Relaxed structures from a DFT study of HfCp2Cl2 adsorbed on bare RuO2(110)

They can include metastable forms and reference structures, such as a clean host or a free molecule. Learned potentials proposed many of the starting structures, and made any amorphous part.

A slab (C10Cl2H10HfO72Ru36, net moment 10.2 μB), relaxed in r2SCAN+rVV10 with the first 36 atoms held:
131
Lattice="11.253 0 0 -4.1649 10.4539 0 0 0 30" pbc="T T F"
O 0 0 5
O 8.683 1.742 5
O 6.114 3.484 5
O 3.544 5.227 5
O 0.975 6.969 5
O -1.594 8.711 5
O 2.367 0.725 6.229
Ru 4.341 0.871 6.229
Ru 9.967 0.871 6.229
O 6.316 1.017 6.229
O -0.202 2.467 6.229
Ru 1.772 2.613 6.229
Ru 7.398 2.613 6.229
O 3.747 2.759 6.229
O 8.481 4.21 6.229
Ru -0.797 4.356 6.229
Ru 4.829 4.356 6.229
O 1.177 4.501 6.229
O 5.911 5.952 6.229
Ru 2.26 6.098 6.229
Ru 7.886 6.098 6.229
O -1.392 6.244 6.229
O 3.342 7.694 6.229
Ru -0.31 7.84 6.229
Ru 5.316 7.84 6.229
O 7.29 7.986 6.229
O 0.773 9.436 6.229
Ru -2.879 9.582 6.229
Ru 2.747 9.582 6.229
O 4.721 9.728 6.229
O 0 0 7.457
O 8.683 1.742 7.457
O 6.114 3.484 7.457
O 3.544 5.227 7.457
O 0.975 6.969 7.457
O -1.594 8.711 7.457
O 4.346 0.867 8.102
O 1.772 2.614 8.098
O -0.796 4.355 8.098
O 7.881 6.101 8.102
O 5.311 7.843 8.11
O 2.752 9.579 8.11
Ru 3.057 1.742 9.317
Ru 0.488 3.484 9.323
Ru -2.082 5.227 9.317
Ru 6.592 6.975 9.334
Ru 1.471 10.447 9.334
Ru 0.002 -0.001 9.415
O 1.975 0.145 9.375
O 6.711 1.595 9.377
Ru 8.684 1.743 9.414
O -0.594 1.888 9.38
O 4.139 3.338 9.373
Ru 6.114 3.484 9.409
O 8.089 3.63 9.374
O 1.569 5.081 9.38
Ru 3.544 5.226 9.414
O 5.517 5.373 9.377
O -1 6.823 9.375
Ru 0.973 6.969 9.415
O 2.948 7.114 9.387
O 7.683 8.566 9.379
Ru -1.595 8.711 9.414
Ru 4.031 8.711 9.354
O 0.38 8.857 9.379
O 5.115 10.308 9.387
O 4.339 0.871 10.55
O 7.889 6.098 10.549
O 1.772 2.613 10.562
O -0.798 4.356 10.562
O 5.314 7.843 10.596
O 2.749 9.579 10.596
O 8.683 1.747 11.339
O 6.114 3.483 11.334
O 3.545 5.219 11.337
O 0.965 6.971 11.343
O -1.595 8.711 11.342
O -4.157 10.451 11.343
Ru 4.334 0.876 12.396
Ru 1.771 2.613 12.412
Ru -0.796 4.355 12.412
Ru 7.894 6.092 12.396
Ru 5.32 7.835 12.484
Ru 2.743 9.586 12.485
O 2.377 0.742 12.627
Ru 9.965 0.862 12.636
O 6.287 1.016 12.559
O -0.19 2.483 12.614
Ru 7.388 2.613 12.65
O 3.734 2.742 12.62
O 8.493 4.226 12.619
O 1.165 4.485 12.612
O 5.941 5.952 12.557
Ru 2.262 6.106 12.632
O -1.402 6.226 12.628
O 3.35 7.708 12.59
O 7.298 7.956 12.573
O 0.765 9.466 12.573
O 4.713 9.713 12.594
Ru 4.839 4.355 12.651
Ru -0.311 7.85 12.664
Ru -2.878 9.571 12.662
O 8.679 1.755 13.761
O 6.114 3.485 13.783
O 3.55 5.213 13.759
O 0.973 6.978 13.774
O -1.595 8.711 13.796
O 7.09 10.445 13.774
Cl 5.513 7.605 15.013
Cl 2.546 9.803 15.016
H 2.842 5.976 15.546
H 9.166 1.085 15.627
H 6.957 9.818 16.184
H 1.026 7.752 16.374
C 9.273 0.515 16.54
C 2.838 6.495 16.493
Hf 4.031 8.702 16.615
C 6.133 10.054 16.84
C 1.89 7.435 16.937
H 4.715 5.748 17.427
C 3.842 6.381 17.489
C 8.351 0.509 17.621
H 7.447 1.098 17.678
C 5.843 9.459 18.095
C 2.315 7.932 18.195
C 3.515 7.254 18.547
H 6.439 8.71 18.598
C 4.652 10.052 18.592
H 1.804 8.671 18.795
H 4.08 7.389 19.455
H 4.177 9.832 19.535

A slab (C10Cl2H10HfO72Ru36, net moment 10.2 μB), relaxed in r2SCAN+rVV10 with the first 36 atoms held:
131
Lattice="11.253 0 0 -4.1649 10.4539 0 0 0 30" pbc="T T F"
O 0 0 5
O 8.683 1.742 5
O 6.114 3.484 5
O 3.544 5.227 5
O 0.975 6.969 5
O -1.594 8.711 5
O 2.367 0.725 6.229
Ru 4.341 0.871 6.229
Ru 9.967 0.871 6.229
O 6.316 1.017 6.229
O -0.202 2.467 6.229
Ru 1.772 2.613 6.229
Ru 7.398 2.613 6.229
O 3.747 2.759 6.229
O 8.481 4.21 6.229
Ru -0.797 4.356 6.229
Ru 4.829 4.356 6.229
O 1.177 4.501 6.229
O 5.911 5.952 6.229
Ru 2.26 6.098 6.229
Ru 7.886 6.098 6.229
O -1.392 6.244 6.229
O 3.342 7.694 6.229
Ru -0.31 7.84 6.229
Ru 5.316 7.84 6.229
O 7.29 7.986 6.229
O 0.773 9.436 6.229
Ru -2.879 9.582 6.229
Ru 2.747 9.582 6.229
O 4.721 9.728 6.229
O 0 0 7.457
O 8.683 1.742 7.457
O 6.114 3.484 7.457
O 3.544 5.227 7.457
O 0.975 6.969 7.457
O -1.594 8.711 7.457
O 4.341 0.872 8.098
O 1.774 2.613 8.098
O -0.802 4.359 8.102
O 7.881 6.102 8.11
O 5.322 7.837 8.11
O 2.752 9.58 8.102
Ru 5.627 0 9.317
Ru 3.057 1.742 9.323
Ru 0.488 3.485 9.317
Ru 9.162 5.233 9.334
Ru 4.041 8.705 9.334
Ru 0 0.001 9.414
O 1.975 0.146 9.379
O 6.709 1.596 9.375
Ru 8.684 1.743 9.411
O -0.595 1.889 9.373
O 4.139 3.339 9.38
Ru 6.114 3.484 9.415
O 8.087 3.631 9.378
O 1.57 5.081 9.376
Ru 3.544 5.227 9.415
O 5.519 5.372 9.386
O -1 6.824 9.379
Ru 0.975 6.97 9.412
Ru 6.602 6.969 9.354
O 2.951 7.114 9.378
O 7.685 8.566 9.388
Ru -1.593 8.712 9.414
O 0.381 8.858 9.374
O 5.115 10.307 9.378
O -0.795 4.355 10.55
O 2.745 9.584 10.549
O 4.343 0.871 10.562
O 1.772 2.614 10.562
O 7.882 6.099 10.596
O 5.32 7.838 10.596
O -0.003 0.009 11.339
O 8.685 1.744 11.337
O 6.117 3.481 11.342
O 3.54 5.228 11.342
O 0.976 6.971 11.339
O -1.585 8.712 11.339
Ru 4.342 0.874 12.412
Ru 1.774 2.614 12.412
Ru -0.787 4.352 12.396
Ru 2.739 9.588 12.396
Ru 7.891 6.096 12.485
Ru 5.314 7.845 12.484
O 2.38 0.743 12.612
O 6.306 1.002 12.621
O -0.188 2.485 12.626
O 3.736 2.744 12.614
O 8.513 4.213 12.567
Ru 4.835 4.365 12.639
O 1.168 4.485 12.623
O 5.922 5.968 12.597
O -1.383 6.217 12.564
O 3.334 7.723 12.568
O 7.283 7.974 12.587
O 0.783 9.456 12.627
Ru -2.884 9.576 12.629
O 4.692 9.728 12.562
Ru 9.96 0.871 12.658
Ru 7.412 2.615 12.654
Ru 2.257 6.11 12.656
Ru -0.308 7.832 12.659
O 11.245 0.007 13.765
O 8.684 1.742 13.789
O 6.123 3.476 13.767
O 3.537 5.233 13.769
O 0.974 6.97 13.79
O -1.588 8.705 13.767
Cl 8.136 5.945 15.017
Cl 5.09 8.03 15.015
H -3.047 9.483 15.474
H 6.073 3.99 15.81
H 3.911 5.514 15.923
C -3.263 9.092 16.454
C 5.798 4.62 16.646
Hf 6.614 6.992 16.617
C 4.652 5.431 16.706
H -1.568 7.708 16.81
H 6.067 10.08 16.944
C -2.487 8.151 17.165
C 6.856 9.404 17.237
C 6.555 4.841 17.828
C 4.692 6.165 17.922
H 7.498 4.372 18.073
H 3.955 6.881 18.256
C 8.101 7.854 18.376
C 6.912 8.638 18.422
C 5.852 5.768 18.63
H -2.811 7.17 19.139
H 6.19 8.653 19.224
H 6.156 6.129 19.6

A slab (C10Cl2H10HfO72Ru36, net moment 9.4 μB), relaxed in r2SCAN+rVV10 with the first 36 atoms held:
131
Lattice="11.253 0 0 -4.1649 10.4539 0 0 0 30" pbc="T T F"
O 0 0 5
O 8.683 1.742 5
O 6.114 3.484 5
O 3.544 5.227 5
O 0.975 6.969 5
O -1.594 8.711 5
O 2.367 0.725 6.229
Ru 4.341 0.871 6.229
Ru 9.967 0.871 6.229
O 6.316 1.017 6.229
O -0.202 2.467 6.229
Ru 1.772 2.613 6.229
Ru 7.398 2.613 6.229
O 3.747 2.759 6.229
O 8.481 4.21 6.229
Ru -0.797 4.356 6.229
Ru 4.829 4.356 6.229
O 1.177 4.501 6.229
O 5.911 5.952 6.229
Ru 2.26 6.098 6.229
Ru 7.886 6.098 6.229
O -1.392 6.244 6.229
O 3.342 7.694 6.229
Ru -0.31 7.84 6.229
Ru 5.316 7.84 6.229
O 7.29 7.986 6.229
O 0.773 9.436 6.229
Ru -2.879 9.582 6.229
Ru 2.747 9.582 6.229
O 4.721 9.728 6.229
O 0 0 7.457
O 8.683 1.742 7.457
O 6.114 3.484 7.457
O 3.544 5.227 7.457
O 0.975 6.969 7.457
O -1.594 8.711 7.457
O 4.343 0.867 8.099
O 1.77 2.619 8.102
O -0.805 4.367 8.108
O 7.888 6.101 8.113
O 5.325 7.832 8.106
O 2.747 9.577 8.1
Ru 3.057 1.741 9.318
Ru 0.472 3.499 9.33
Ru 4.036 8.706 9.319
Ru 1.463 10.45 9.326
Ru 11.248 0.003 9.403
O 1.971 0.147 9.375
O 6.71 1.591 9.371
Ru 8.683 1.743 9.407
O -0.598 1.893 9.366
O 4.143 3.336 9.379
Ru 6.119 3.48 9.409
O 8.09 3.633 9.375
O 1.57 5.082 9.384
Ru 3.547 5.226 9.41
Ru 9.161 5.237 9.364
O 5.525 5.367 9.384
O -1.001 6.825 9.39
Ru 0.976 6.97 9.424
Ru 6.623 6.954 9.356
O 2.952 7.113 9.382
O 7.684 8.566 9.386
Ru -1.595 8.712 9.408
O 0.38 8.858 9.383
O 5.109 10.307 9.366
O 1.77 2.615 10.54
O 4.343 0.868 10.566
O -0.813 4.359 10.592
O 7.887 6.098 10.631
O 5.322 7.834 10.562
O 2.751 9.577 10.565
O 11.221 0.009 11.322
O 8.687 1.745 11.333
O 6.136 3.468 11.329
O 3.572 5.228 11.345
O 0.979 6.968 11.346
O -1.605 8.726 11.333
Ru 4.345 0.86 12.419
Ru 1.778 2.616 12.387
Ru 5.317 7.838 12.408
Ru 2.753 9.577 12.416
Ru -0.786 4.366 12.494
O 1.2 4.492 12.508
O 2.372 0.756 12.582
O 6.309 0.984 12.616
O -0.175 2.486 12.564
O 3.74 2.728 12.6
O 8.495 4.228 12.65
O 5.921 5.965 12.625
Ru 2.285 6.071 12.596
O -1.399 6.26 12.616
O 3.349 7.696 12.624
Ru -0.334 7.857 12.588
O 7.265 7.985 12.645
O 0.788 9.438 12.589
Ru -2.915 9.615 12.635
O 4.709 9.706 12.634
Ru 9.969 0.887 12.668
Ru 7.417 2.61 12.657
Ru 4.853 4.336 12.651
Ru 7.894 6.099 12.657
O 3.578 5.176 13.744
O -1.613 8.802 13.688
O -0.011 0.04 13.792
O 8.691 1.736 13.796
O 6.107 3.431 13.774
O 0.983 6.934 13.93
H 6.726 6.672 14.75
Cl -0.597 4.374 14.885
C 7.704 6.215 14.929
H -2.511 8.158 15.422
H 7.057 4.138 15.537
H 2.304 4.29 15.703
Hf 0.272 6.651 15.731
H 3.388 6.712 15.741
C -2.654 7.117 15.653
C 7.649 5.008 15.768
Cl -0.023 8.996 16.199
C 2.057 5.069 16.407
C 2.632 6.359 16.426
C -2.184 6.474 16.783
C 8.455 5.165 16.852
C 1.084 5.008 17.435
C 2.02 7.094 17.468
H 8.634 4.431 17.624
H -1.663 6.976 17.596
H 0.455 4.159 17.658
H 2.219 8.122 17.72
C 1.066 6.258 18.092
H 0.423 6.539 18.913

A slab (C10Cl2H10HfO72Ru36, net moment 9.5 μB), relaxed in r2SCAN+rVV10 with the first 36 atoms held:
131
Lattice="11.253 0 0 -4.1649 10.4539 0 0 0 30" pbc="T T F"
O 0 0 5
O 8.683 1.742 5
O 6.114 3.484 5
O 3.544 5.227 5
O 0.975 6.969 5
O -1.594 8.711 5
O 2.367 0.725 6.229
Ru 4.341 0.871 6.229
Ru 9.967 0.871 6.229
O 6.316 1.017 6.229
O -0.202 2.467 6.229
Ru 1.772 2.613 6.229
Ru 7.398 2.613 6.229
O 3.747 2.759 6.229
O 8.481 4.21 6.229
Ru -0.797 4.356 6.229
Ru 4.829 4.356 6.229
O 1.177 4.501 6.229
O 5.911 5.952 6.229
Ru 2.26 6.098 6.229
Ru 7.886 6.098 6.229
O -1.392 6.244 6.229
O 3.342 7.694 6.229
Ru -0.31 7.84 6.229
Ru 5.316 7.84 6.229
O 7.29 7.986 6.229
O 0.773 9.436 6.229
Ru -2.879 9.582 6.229
Ru 2.747 9.582 6.229
O 4.721 9.728 6.229
O 0 0 7.457
O 8.683 1.742 7.457
O 6.114 3.484 7.457
O 3.544 5.227 7.457
O 0.975 6.969 7.457
O -1.594 8.711 7.457
O 4.337 0.867 8.106
O 1.776 2.606 8.105
O -0.799 4.358 8.103
O 7.89 6.1 8.104
O 5.323 7.839 8.102
O 2.737 9.585 8.104
Ru 5.607 0.009 9.346
Ru 3.07 1.729 9.347
Ru 0.488 3.482 9.318
Ru 9.164 5.234 9.339
Ru 6.614 6.963 9.338
Ru 4.029 8.713 9.313
O 1.977 0.143 9.39
O 6.702 1.596 9.37
Ru 8.678 1.745 9.404
O -0.598 1.887 9.38
O 4.142 3.332 9.37
Ru 6.114 3.484 9.408
O 8.087 3.635 9.369
O 1.572 5.08 9.377
Ru 3.549 5.222 9.402
O 5.524 5.372 9.37
O -1.001 6.823 9.385
Ru 0.972 6.969 9.41
O 2.95 7.112 9.376
O 7.685 8.563 9.386
Ru -1.596 8.71 9.434
O 0.377 8.858 9.389
O 5.113 10.31 9.379
Ru -4.162 10.451 9.413
O 5.318 7.846 10.544
O 4.338 0.872 10.627
O 1.773 2.609 10.56
O -0.796 4.359 10.555
O 7.893 6.095 10.607
O 2.743 9.583 10.551
O 0.003 0.008 11.346
O 8.66 1.761 11.322
O 6.115 3.484 11.329
O 3.561 5.202 11.319
O 0.978 6.968 11.338
O -1.601 8.702 11.362
Ru 1.775 2.608 12.408
Ru -0.799 4.359 12.403
Ru 5.313 7.848 12.39
Ru 2.734 9.587 12.398
Ru 7.881 6.111 12.512
O 2.352 0.728 12.607
Ru 4.336 0.866 12.582
Ru 9.934 0.898 12.637
O 6.312 0.995 12.591
O -0.197 2.495 12.6
O 3.725 2.748 12.609
O 8.5 4.233 12.612
O 1.173 4.48 12.613
O 5.911 5.983 12.563
Ru 2.3 6.083 12.629
O -1.383 6.232 12.601
O 3.365 7.713 12.577
Ru -0.292 7.829 12.618
O 7.27 7.998 12.56
O 0.777 9.43 12.575
Ru -2.899 9.587 12.62
O 4.692 9.72 12.599
Ru 7.391 2.621 12.662
Ru 4.837 4.353 12.657
O 11.189 0.042 13.707
O 1.071 6.984 13.697
O 8.666 1.764 13.787
O 6.122 3.502 13.784
O 3.578 5.231 13.779
O -1.634 8.592 14.021
Cl 4.353 0.818 14.91
H -0.091 5.643 14.961
Cl 7.663 6.216 14.996
H 1.335 0.47 15.37
H 6.39 9.18 15.412
H 1.073 7.917 15.742
C -0.281 6.156 15.888
Hf -2.015 7.972 15.909
C 7.144 9.29 16.173
C -3.049 10.217 16.151
C 0.344 7.356 16.303
H -1.811 4.881 16.875
C -1.173 5.75 16.904
C -2.268 10.018 17.314
C 7.257 8.524 17.365
H 2.784 0.123 17.573
C -0.177 7.695 17.573
H 6.596 7.724 17.666
C -1.104 6.689 17.947
C -2.889 9.008 18.085
H 0.108 8.553 18.162
H -1.665 6.642 18.866
H -2.549 8.65 19.042

A slab (C10Cl2H10HfO72Ru36, net moment 8.4 μB), relaxed in r2SCAN+rVV10 with the first 36 atoms held:
131
Lattice="11.253 0 0 -4.1649 10.4539 0 0 0 30" pbc="T T F"
O 0 0 5
O 8.683 1.742 5
O 6.114 3.484 5
O 3.544 5.227 5
O 0.975 6.969 5
O -1.594 8.711 5
O 2.367 0.725 6.229
Ru 4.341 0.871 6.229
Ru 9.967 0.871 6.229
O 6.316 1.017 6.229
O -0.202 2.467 6.229
Ru 1.772 2.613 6.229
Ru 7.398 2.613 6.229
O 3.747 2.759 6.229
O 8.481 4.21 6.229
Ru -0.797 4.356 6.229
Ru 4.829 4.356 6.229
O 1.177 4.501 6.229
O 5.911 5.952 6.229
Ru 2.26 6.098 6.229
Ru 7.886 6.098 6.229
O -1.392 6.244 6.229
O 3.342 7.694 6.229
Ru -0.31 7.84 6.229
Ru 5.316 7.84 6.229
O 7.29 7.986 6.229
O 0.773 9.436 6.229
Ru -2.879 9.582 6.229
Ru 2.747 9.582 6.229
O 4.721 9.728 6.229
O 0 0 7.457
O 8.683 1.742 7.457
O 6.114 3.484 7.457
O 3.544 5.227 7.457
O 0.975 6.969 7.457
O -1.594 8.711 7.457
O 4.341 0.872 8.102
O 1.766 2.616 8.111
O -0.801 4.36 8.112
O 7.894 6.093 8.11
O 5.325 7.835 8.1
O 2.74 9.586 8.099
Ru 5.609 0.009 9.339
Ru 3.069 1.731 9.336
Ru 0.471 3.497 9.343
Ru 6.625 6.955 9.342
Ru 4.033 8.712 9.302
O 1.976 0.145 9.377
O 6.708 1.591 9.373
Ru 8.685 1.742 9.416
O -0.597 1.89 9.39
O 4.144 3.334 9.38
Ru 6.12 3.481 9.407
O 8.093 3.631 9.374
O 1.568 5.083 9.377
Ru 3.547 5.225 9.401
Ru 9.166 5.229 9.364
O 5.527 5.37 9.377
O -1.002 6.821 9.381
Ru 0.974 6.969 9.396
O 2.952 7.114 9.362
O 7.685 8.564 9.381
Ru -1.6 8.71 9.413
O 0.375 8.86 9.378
O 5.117 10.308 9.382
Ru -4.16 10.453 9.424
O 1.767 2.599 10.54
O 5.317 7.85 10.532
O 2.743 9.578 10.544
O 4.338 0.859 10.613
O -0.819 4.371 10.637
O 7.912 6.113 10.612
O 8.693 1.755 11.34
O 6.146 3.476 11.319
O 3.553 5.226 11.326
O 0.978 6.967 11.303
O -1.619 8.711 11.335
O -4.155 10.451 11.374
Ru 1.788 2.597 12.382
Ru 5.296 7.849 12.373
Ru 2.759 9.593 12.39
O 3.734 2.751 12.53
O 1.214 4.467 12.481
O 5.888 5.974 12.475
Ru -0.28 7.888 12.532
O 2.362 0.718 12.604
Ru 4.347 0.881 12.571
O 6.333 0.999 12.569
O -0.167 2.472 12.592
Ru -0.769 4.344 12.551
Ru 4.841 4.338 12.613
Ru 2.273 6.064 12.58
Ru 7.855 6.101 12.608
O 3.33 7.706 12.61
O 7.255 7.99 12.571
O 0.801 9.449 12.562
Ru -2.894 9.576 12.647
O 4.705 9.72 12.627
Ru 9.967 0.888 12.685
Ru 7.416 2.619 12.662
O 8.5 4.237 12.685
O -1.407 6.253 12.863
O 3.575 5.203 13.714
O 11.216 0.01 13.779
O 8.687 1.762 13.805
O 6.122 3.487 13.758
O 0.893 6.877 13.785
O -1.57 8.561 13.934
H 6.392 5.608 14.551
C 7.332 6.125 14.746
Cl 4.358 1.038 14.862
Cl -0.307 4.414 14.975
H 6.696 8.301 15.001
Hf -0.696 7.019 15.074
H 1.519 9.136 15.32
C 7.224 7.44 15.388
H 8.362 4.287 15.494
C 8.177 5.34 15.624
H 2.272 6.624 15.967
C 1.041 8.482 16.032
C 1.442 7.172 16.389
C 7.965 7.437 16.529
C 8.57 6.12 16.683
H -0.683 9.723 16.68
C -0.134 8.798 16.754
H -3.173 8.271 17.205
C 0.51 6.672 17.319
H -2.155 5.754 17.55
C -0.448 7.686 17.559
H 0.526 5.687 17.762
H -1.266 7.628 18.255

A slab (C10Cl2H10HfO72Ru36, net moment 9.5 μB), relaxed in r2SCAN+rVV10 with the first 36 atoms held:
131
Lattice="11.253 0 0 -4.1649 10.4539 0 0 0 30" pbc="T T F"
O 0 0 5
O 8.683 1.742 5
O 6.114 3.484 5
O 3.544 5.227 5
O 0.975 6.969 5
O -1.594 8.711 5
O 2.367 0.725 6.229
Ru 4.341 0.871 6.229
Ru 9.967 0.871 6.229
O 6.316 1.017 6.229
O -0.202 2.467 6.229
Ru 1.772 2.613 6.229
Ru 7.398 2.613 6.229
O 3.747 2.759 6.229
O 8.481 4.21 6.229
Ru -0.797 4.356 6.229
Ru 4.829 4.356 6.229
O 1.177 4.501 6.229
O 5.911 5.952 6.229
Ru 2.26 6.098 6.229
Ru 7.886 6.098 6.229
O -1.392 6.244 6.229
O 3.342 7.694 6.229
Ru -0.31 7.84 6.229
Ru 5.316 7.84 6.229
O 7.29 7.986 6.229
O 0.773 9.436 6.229
Ru -2.879 9.582 6.229
Ru 2.747 9.582 6.229
O 4.721 9.728 6.229
O 0 0 7.457
O 8.683 1.742 7.457
O 6.114 3.484 7.457
O 3.544 5.227 7.457
O 0.975 6.969 7.457
O -1.594 8.711 7.457
O 4.333 0.88 8.101
O 1.771 2.615 8.104
O -0.795 4.354 8.109
O 7.889 6.099 8.108
O 5.328 7.84 8.106
O 2.752 9.588 8.097
Ru 5.624 0.007 9.307
Ru 3.038 1.755 9.343
Ru 0.501 3.473 9.341
Ru 9.163 5.231 9.336
Ru 6.613 6.966 9.344
Ru 4.041 8.71 9.322
Ru 0 0.002 9.43
O 1.972 0.15 9.381
O 6.711 1.6 9.386
Ru 8.688 1.743 9.423
O -0.592 1.887 9.384
O 4.137 3.34 9.38
Ru 6.114 3.487 9.416
O 8.087 3.631 9.382
O 1.573 5.077 9.374
Ru 3.548 5.229 9.405
O 5.522 5.376 9.371
O -1.001 6.825 9.378
Ru 0.978 6.969 9.396
O 2.953 7.118 9.362
O 7.688 8.565 9.389
Ru -1.593 8.716 9.405
O 0.383 8.859 9.362
O 5.115 10.31 9.387
O 2.745 9.595 10.533
O 4.332 0.871 10.553
O 1.766 2.603 10.622
O -0.805 4.345 10.551
O 7.884 6.081 10.605
O 5.327 7.842 10.564
O 6.117 3.506 11.341
O 3.554 5.239 11.324
O 0.984 6.968 11.31
O -1.569 8.73 11.327
O -0.004 0.016 11.356
O 8.694 1.767 11.373
Ru 4.331 0.897 12.399
Ru -0.797 4.356 12.396
Ru 5.297 7.863 12.436
Ru 2.721 9.614 12.377
O 1.152 4.51 12.547
Ru 7.892 6.129 12.513
O -1.373 6.222 12.547
O 3.316 7.741 12.506
O 7.276 8.007 12.521
O 4.688 9.744 12.531
O 2.373 0.734 12.63
Ru 9.951 0.876 12.634
O 6.287 1.029 12.613
O -0.22 2.476 12.619
Ru 1.767 2.631 12.573
O 3.75 2.76 12.581
O 8.505 4.242 12.647
O 5.92 5.999 12.602
Ru 2.256 6.103 12.627
Ru -0.28 7.822 12.632
O 0.779 9.473 12.615
Ru -2.856 9.575 12.592
Ru 7.392 2.647 12.688
Ru 4.836 4.382 12.653
O -1.544 8.678 13.713
O 8.625 1.739 13.784
O 6.107 3.526 13.797
O 3.555 5.285 13.763
O 1.001 6.977 13.774
O 7.017 10.246 13.974
H 4.287 7.51 14.256
Cl 1.782 2.803 14.875
H 4.347 10.21 14.892
Cl 8.002 6.502 14.958
C 4.831 8.015 15.052
H 2.629 0.25 15.233
Hf 7.179 8.92 15.503
C 4.676 9.364 15.479
H -1.027 8.181 16.01
H 5.485 6.195 16.144
C -1.996 10.178 16.051
C 5.309 7.258 16.157
C -1.734 8.856 16.464
H 0.707 1.23 16.776
C 5.119 9.443 16.805
C 1.134 0.243 16.865
C 5.492 8.127 17.231
H 5.133 10.341 17.402
C -2.596 8.553 17.544
C -3.377 9.698 17.805
H -2.649 7.608 18.065
H 5.844 7.851 18.212
H 7.14 9.798 18.585

A slab (C10Cl2H10HfO72Ru36, net moment 5.6 μB), relaxed in rev-vdW-DF2 with the first 36 atoms held:
131
Lattice="11.316 0 0 -4.1882 10.5124 0 0 0 30.168" pbc="T T F"
O 0 0 5.028
O 8.732 1.752 5.028
O 6.148 3.503 5.028
O 3.564 5.256 5.028
O 0.981 7.008 5.028
O -1.603 8.76 5.028
O 2.38 0.729 6.264
Ru 4.365 0.876 6.264
Ru 10.023 0.876 6.264
O 6.351 1.023 6.264
O -0.203 2.481 6.264
Ru 1.782 2.628 6.264
Ru 7.439 2.628 6.264
O 3.768 2.775 6.264
O 8.528 4.234 6.264
Ru -0.802 4.38 6.264
Ru 4.856 4.38 6.264
O 1.184 4.526 6.264
O 5.944 5.985 6.264
Ru 2.273 6.132 6.264
Ru 7.93 6.132 6.264
O -1.4 6.279 6.264
O 3.361 7.737 6.264
Ru -0.312 7.884 6.264
Ru 5.346 7.884 6.264
O 7.331 8.031 6.264
O 0.777 9.489 6.264
Ru -2.895 9.636 6.264
Ru 2.762 9.636 6.264
O 4.747 9.783 6.264
O 0 0 7.499
O 8.732 1.752 7.499
O 6.148 3.503 7.499
O 3.564 5.256 7.499
O 0.981 7.008 7.499
O -1.603 8.76 7.499
O 4.371 0.873 8.159
O 1.781 2.629 8.155
O -0.801 4.38 8.155
O 7.926 6.136 8.159
O 5.341 7.888 8.166
O 2.767 9.633 8.166
O 1.981 0.14 9.425
O 6.753 1.613 9.43
Ru 3.074 1.752 9.366
O -0.604 1.892 9.429
O 4.168 3.365 9.426
Ru 0.49 3.504 9.371
O 8.129 3.644 9.427
O 1.585 5.117 9.43
Ru -2.094 5.256 9.366
O 5.544 5.396 9.429
O -1 6.869 9.425
Ru 6.63 7.015 9.38
O 2.961 7.147 9.434
O 7.731 8.622 9.428
Ru 4.054 8.761 9.397
O 0.378 8.899 9.428
O 5.148 10.374 9.434
Ru 1.479 10.507 9.38
Ru 0.001 0.001 9.454
Ru 8.732 1.753 9.456
Ru 6.148 3.505 9.456
Ru 3.565 5.255 9.455
Ru 0.98 7.008 9.454
Ru -1.604 8.761 9.452
O 4.366 0.878 10.586
O 1.783 2.628 10.596
O -0.802 4.381 10.596
O 7.931 6.131 10.586
O 5.343 7.887 10.629
O 2.767 9.635 10.629
O 0.002 0 11.387
O 8.728 1.755 11.389
O 6.148 3.505 11.389
O 3.569 5.254 11.389
O 0.979 7.009 11.386
O -1.603 8.761 11.383
Ru 4.363 0.88 12.458
Ru 1.782 2.629 12.471
Ru -0.801 4.38 12.471
Ru 7.934 6.13 12.458
Ru 5.351 7.884 12.542
Ru 2.758 9.639 12.542
O 2.397 0.752 12.623
O 6.325 1.013 12.595
O -0.189 2.504 12.619
O 3.752 2.754 12.63
O 8.545 4.256 12.629
O 1.17 4.505 12.619
O 5.972 5.997 12.595
O -1.415 6.257 12.623
O 3.374 7.756 12.625
O 7.335 8.004 12.587
O 0.774 9.519 12.585
O 4.735 9.766 12.627
Ru 10.018 0.872 12.679
Ru 7.434 2.625 12.695
Ru 4.862 4.386 12.697
Ru 2.28 6.138 12.677
Ru -0.314 7.892 12.685
Ru -2.893 9.63 12.685
O 0.016 0.015 13.789
O 8.735 1.76 13.801
O 6.149 3.506 13.807
O 3.562 5.253 13.803
O 0.966 6.995 13.786
O -1.603 8.761 13.8
Cl 5.618 7.758 15.068
Cl 2.483 9.755 15.067
H 1.894 6.685 15.604
H 10.617 0.114 15.701
H 8.31 1.381 16.176
H 4.214 5.601 16.414
C 10.018 0.03 16.607
C 2.394 6.864 16.554
Hf 4.052 8.759 16.67
C 8.797 0.692 16.863
C 3.616 6.304 16.988
H 1.033 8.361 17.51
C 1.941 7.764 17.56
C 6.109 9.691 17.715
H 6.975 9.039 17.81
C 8.302 0.241 18.12
C 3.942 6.873 18.25
H 7.378 0.562 18.598
C 2.885 7.76 18.614
C 5.065 9.841 18.661
H 4.823 6.646 18.848
H 2.814 8.331 19.535
H 5 9.341 19.623
